Relaxed surfaces of Mg4SeS3O16 (P-4m2)

Miller indices refer to the conventional cell with roughly a = 6.6 Å, c = 5.8 Å. A slab's termination, or an adsorbate's site, needn't be the most stable one. Unless it was free, the lattice is the bulk crystal's, which may come from another functional.

A (100) slab (8 Mg, 32 O, 6 S and 2 Se atoms), relaxed in r2SCAN with the first 20 atoms held:
48
Lattice="5.7802 0 0 0 6.6014 0 0 0 26.6376" pbc="T T F"
Mg 0 0 11.627
Se 2.89 0 11.627
O 1.831 1.25 11.627
O 5.2 2.136 11.627
Mg 1.378 3.301 11.627
S 4.291 3.301 11.627
O 5.2 4.465 11.627
O 1.831 5.352 11.627
O 3.383 3.301 12.796
O 3.949 0 12.876
O 0.58 0 13.763
O 0.913 3.301 13.761
S 1.489 0 14.927
Mg 4.402 0 14.927
O 2.397 1.169 14.927
O 4.868 2.135 14.927
S 0 3.301 14.927
Mg 2.89 3.301 14.927
O 4.868 4.467 14.927
O 2.397 5.433 14.927
O 0.591 0 7.101
O 0.927 3.301 7.153
S 1.54 0 8.208
O 2.48 1.16 8.201
O 2.48 5.442 8.201
O 4.827 2.142 8.261
S 5.767 3.301 8.263
O 4.827 4.459 8.261
Mg 4.551 0 8.387
Mg 2.768 3.301 8.459
O 0.686 0 9.442
O 0.854 3.301 9.494
O 3.961 0 10.383
O 3.373 3.301 10.464
O 0.573 0 16.092
O 0.927 3.301 16.08
O 3.832 0 17.031
O 3.411 3.301 17.041
Mg 5.696 0 18.106
Mg 1.512 3.301 18.078
O 5.248 2.143 18.222
S 4.317 3.301 18.248
O 5.248 4.458 18.222
Se 2.877 0 18.392
O 1.761 1.23 18.41
O 1.761 5.372 18.41
O 3.41 3.301 19.385
O 3.984 0 19.575

A (112) slab (20 Mg, 80 O, 15 S and 5 Se atoms), relaxed in r2SCAN with the first 40 atoms held:
120
Lattice="9.3358 0 0 0 10.9803 0 0 0 26.8805" pbc="T T F"
O 0.824 0.255 11.325
O 6.178 8.465 11.285
O 6.175 3.023 11.357
O 0.884 5.873 11.418
O 3.784 0.789 12.075
O 7.828 1.618 12.228
O 3.16 3.542 12.196
O 3.843 6.306 12.23
O 7.825 7.065 12.152
O 8.511 9.834 12.193
O 8.452 4.371 12.349
O 3.157 9.075 12.271
O 5.552 10.267 13.005
O 1.507 2.137 13.066
O 5.492 4.904 13.098
O 1.51 7.675 13.138
Mg 0 0.595 13.44
Se 4.668 0.595 13.44
S 2.334 3.318 13.403
Mg 0 6.086 13.44
S 4.668 6.086 13.44
Mg 7.002 8.795 13.383
Mg 7.002 3.376 13.497
S 2.334 8.854 13.477
O 1.51 4.496 13.742
O 5.492 7.267 13.782
O 1.507 10.035 13.815
O 5.552 1.904 13.876
O 8.452 7.801 14.532
O 3.157 3.096 14.609
O 8.511 2.337 14.688
O 7.825 5.107 14.728
O 3.843 5.865 14.65
O 3.16 8.629 14.685
O 7.828 10.554 14.653
O 3.784 0.402 14.806
O 0.884 6.298 15.462
O 6.175 9.148 15.523
O 0.824 0.936 15.556
O 6.178 3.706 15.595
O 2.405 0.519 6.614
O 3.912 9.06 7.026
O 3.185 6.273 7.343
O 0.363 1.508 7.509
O 3.5 3.164 7.558
S 1.456 0.476 7.674
O 0.86 10.11 7.843
O 5.722 7.308 8.061
O 5.396 1.802 8.197
O 1.369 4.887 8.155
Mg 1.55 2.972 8.305
Se 4.751 8.622 8.295
S 2.331 5.973 8.439
S 4.555 2.948 8.533
O 5.418 4.162 8.708
Mg 6.824 0.501 8.823
Mg 6.624 5.701 8.797
Mg 0.176 8.583 8.827
O 5.766 9.853 8.847
O 1.484 7.153 8.867
O 2.097 0.966 8.995
O 8.322 4.837 9.645
O 3.097 5.673 9.719
O 7.836 7.503 9.745
O 7.772 2.017 9.814
O 3.86 8.532 9.75
O 8.464 10.264 9.808
O 3.894 2.801 9.886
O 0.931 3.295 10.439
O 6.124 6.136 10.666
O 0.85 8.916 10.676
O 6.125 0.653 10.765
Se 9.306 4.575 10.915
Mg 2.434 7.337 10.93
Mg 2.283 1.747 10.978
S 6.985 1.843 11.039
Mg 4.517 4.525 11.006
S 7.009 7.295 10.956
Mg 4.831 9.91 10.984
S 9.322 10.078 10.997
S 6.985 10.328 15.841
S 9.322 2.093 15.883
Mg 4.831 2.261 15.897
S 7.009 4.877 15.925
Mg 4.517 7.646 15.874
Mg 2.283 10.424 15.903
Mg 2.434 4.834 15.951
Se 9.306 7.596 15.966
O 6.125 0.537 16.116
O 0.85 3.255 16.205
O 6.124 6.036 16.214
O 0.931 8.876 16.442
O 3.894 9.37 16.995
O 8.464 1.908 17.073
O 3.86 3.64 17.13
O 7.836 4.668 17.135
O 7.772 10.155 17.066
O 3.097 6.498 17.162
O 8.322 7.334 17.236
O 2.097 0.225 17.886
O 5.766 2.318 18.034
O 1.484 5.018 18.014
Mg 6.824 0.69 18.057
Mg 0.176 3.589 18.054
Mg 6.624 6.471 18.084
O 5.418 8.009 18.173
S 4.555 9.223 18.347
S 2.331 6.198 18.441
Se 4.751 3.55 18.586
Mg 1.55 9.199 18.576
O 1.369 7.284 18.725
O 5.396 10.37 18.683
O 5.722 4.863 18.819
O 0.86 2.061 19.038
S 1.456 0.715 19.207
O 3.5 9.007 19.322
O 0.363 10.664 19.372
O 3.185 5.899 19.537
O 3.912 3.112 19.854
O 2.405 0.671 20.267

A (110) slab (12 Mg, 48 O, 9 S and 3 Se atoms), relaxed in r2SCAN with the first 36 atoms held:
72
Lattice="5.7802 0 0 0 9.3358 0 0 0 30.0317" pbc="T T F"
O 1.831 0.884 11.828
O 3.949 8.452 11.828
O 0.913 3.843 11.887
O 4.868 5.492 11.887
Mg 0 0 12.712
Se 2.89 0 12.712
S 0 4.668 12.712
Mg 2.89 4.668 12.712
O 4.868 3.843 13.536
O 0.913 5.492 13.536
O 3.949 0.884 13.595
O 1.831 8.452 13.595
O 0.58 1.51 14.222
O 2.397 3.16 14.219
O 3.383 6.175 14.219
O 5.2 7.825 14.222
S 1.489 2.334 15.045
Mg 4.402 2.334 15.045
Mg 1.378 7.002 15.045
S 4.291 7.002 15.045
O 2.397 1.507 15.872
O 0.58 3.157 15.869
O 5.2 6.178 15.869
O 3.383 7.828 15.872
O 3.949 3.784 16.496
O 1.831 5.552 16.496
O 4.868 0.824 16.555
O 0.913 8.511 16.555
S 0 0 17.379
Mg 2.89 0 17.379
Mg 0 4.668 17.379
Se 2.89 4.668 17.379
O 0.913 0.824 18.204
O 4.868 8.511 18.204
O 1.831 3.784 18.263
O 3.949 5.552 18.263
O 4.077 3.919 7.021
O 1.703 5.417 7.021
Se 2.89 4.668 7.861
Mg 0 4.668 8.263
O 1.894 3.711 8.815
O 3.887 5.625 8.815
O 5.302 3.114 9.538
O 0.478 6.222 9.538
O 3.441 1.497 9.562
O 2.339 7.839 9.562
S 4.359 2.296 10.356
S 1.421 7.039 10.356
Mg 1.578 2.475 10.46
Mg 4.202 6.861 10.46
O 5.283 1.488 11.184
O 3.479 3.178 11.202
O 2.301 6.157 11.202
O 0.497 7.847 11.184
O 3.261 1.412 18.932
O 5.053 3.101 18.9
O 0.727 6.234 18.9
O 2.519 7.923 18.932
Mg 1.176 2.367 19.655
Mg 4.604 6.969 19.655
S 4.198 2.219 19.752
S 1.582 7.117 19.752
O 5.125 1.415 20.536
O 0.656 7.921 20.536
O 3.252 3.027 20.584
O 2.528 6.309 20.584
O 0.826 3.751 21.172
O 4.954 5.585 21.172
Mg 2.89 4.668 21.745
S 0 4.668 22.042
O 4.743 3.986 22.828
O 1.037 5.35 22.828

A (310) slab (20 Mg, 80 O, 15 S and 5 Se atoms), relaxed in r2SCAN with the first 56 atoms held:
120
Lattice="5.7802 0 0 0 20.8755 0 0 0 27.0493" pbc="T T F"
O 3.949 10.043 11.335
O 0.913 20.507 11.414
S 1.489 3.131 11.477
Mg 4.402 3.131 11.477
O 0.913 6.631 11.539
Mg 1.378 13.569 11.477
S 4.291 13.569 11.477
O 3.949 17.096 11.619
O 2.397 2.022 11.846
O 5.2 12.464 11.845
O 1.831 11.623 12.125
O 4.868 1.106 12.152
S 0 0 12.521
Mg 2.89 0 12.521
O 3.383 6.937 12.455
Mg 0 10.438 12.521
Se 2.89 10.438 12.521
O 0.58 17.376 12.459
O 0.58 3.5 12.582
O 3.383 13.939 12.586
O 1.831 9.252 12.916
O 4.868 19.769 12.889
O 5.2 8.411 13.196
O 2.397 18.853 13.195
O 3.949 3.78 13.423
O 0.913 14.244 13.502
O 0.913 0.369 13.627
Mg 1.378 7.306 13.564
S 4.291 7.306 13.564
S 1.489 17.744 13.564
Mg 4.402 17.744 13.564
O 3.949 10.833 13.706
O 5.2 6.202 13.933
O 2.397 16.635 13.934
O 1.831 5.361 14.213
O 4.868 15.719 14.239
O 3.383 0.674 14.543
O 0.58 11.113 14.547
Mg 0 4.175 14.608
Se 2.89 4.175 14.608
S 0 14.613 14.608
Mg 2.89 14.613 14.608
O 3.383 7.676 14.673
O 0.58 18.112 14.669
O 1.831 2.99 15.003
O 4.868 13.507 14.977
O 5.2 2.149 15.284
O 2.397 12.59 15.282
O 3.949 18.393 15.51
O 0.913 7.981 15.59
Mg 1.378 1.044 15.652
S 4.291 1.044 15.652
S 1.489 11.482 15.652
Mg 4.402 11.482 15.652
O 0.913 14.982 15.714
O 3.949 4.57 15.794
O 4.141 1.841 7.095
O 1.774 3.191 7.762
Se 2.953 2.137 8.181
O 0.441 9.002 8.273
O 3.49 19.434 8.277
Mg 0.054 1.963 8.52
O 1.942 0.858 8.591
O 2.474 10.317 8.843
O 5.34 0.015 8.996
O 4.033 16.279 9.208
O 0.858 5.805 9.341
S 1.472 9.333 9.273
S 4.392 19.794 9.355
O 3.94 2.58 9.463
Mg 4.375 9.179 9.527
Mg 1.61 19.894 9.521
O 2.355 8.158 9.656
O 5.316 18.708 9.754
O 1.856 17.854 9.947
O 4.785 7.262 10.068
Se 2.947 16.671 10.343
O 0.588 2.736 10.375
S 5.764 6.185 10.433
O 0.644 9.776 10.449
O 3.404 13.225 10.369
O 3.498 20.203 10.499
Mg 2.755 6.324 10.585
Mg 5.76 16.74 10.563
O 1.801 15.516 10.687
O 4.844 5.104 10.866
O 2.383 4.246 11.115
O 5.267 14.649 11.119
O 2.474 10.396 15.976
O 5.213 20.813 16.013
O 4.754 9.335 16.403
Mg 2.759 8.436 16.519
O 3.343 15.188 16.547
Mg 5.769 18.909 16.496
O 1.879 19.893 16.532
O 3.415 1.402 16.776
O 0.864 4.833 16.775
S 0.02 8.324 16.764
O 0.612 11.797 16.767
Se 2.916 18.615 16.82
O 5.008 7.136 17.157
O 1.709 17.517 17.198
O 1.028 1.825 17.536
O 2.447 6.587 17.461
O 4.091 13.103 17.606
Mg 1.376 15.43 17.601
Mg 4.767 5.163 17.749
O 0.929 8.813 17.785
S 3.929 14.527 17.791
S 1.686 5.415 17.887
O 4.066 18.823 17.955
O 5.215 15.207 18.121
O 2.787 4.443 18.278
Mg 2.933 2.455 18.483
O 4.969 3.136 18.544
S 0.203 2.023 18.792
O 2.889 14.858 18.809
O 0.751 5.627 18.982
O 5.206 0.863 19.15
O 1.246 2.432 19.755
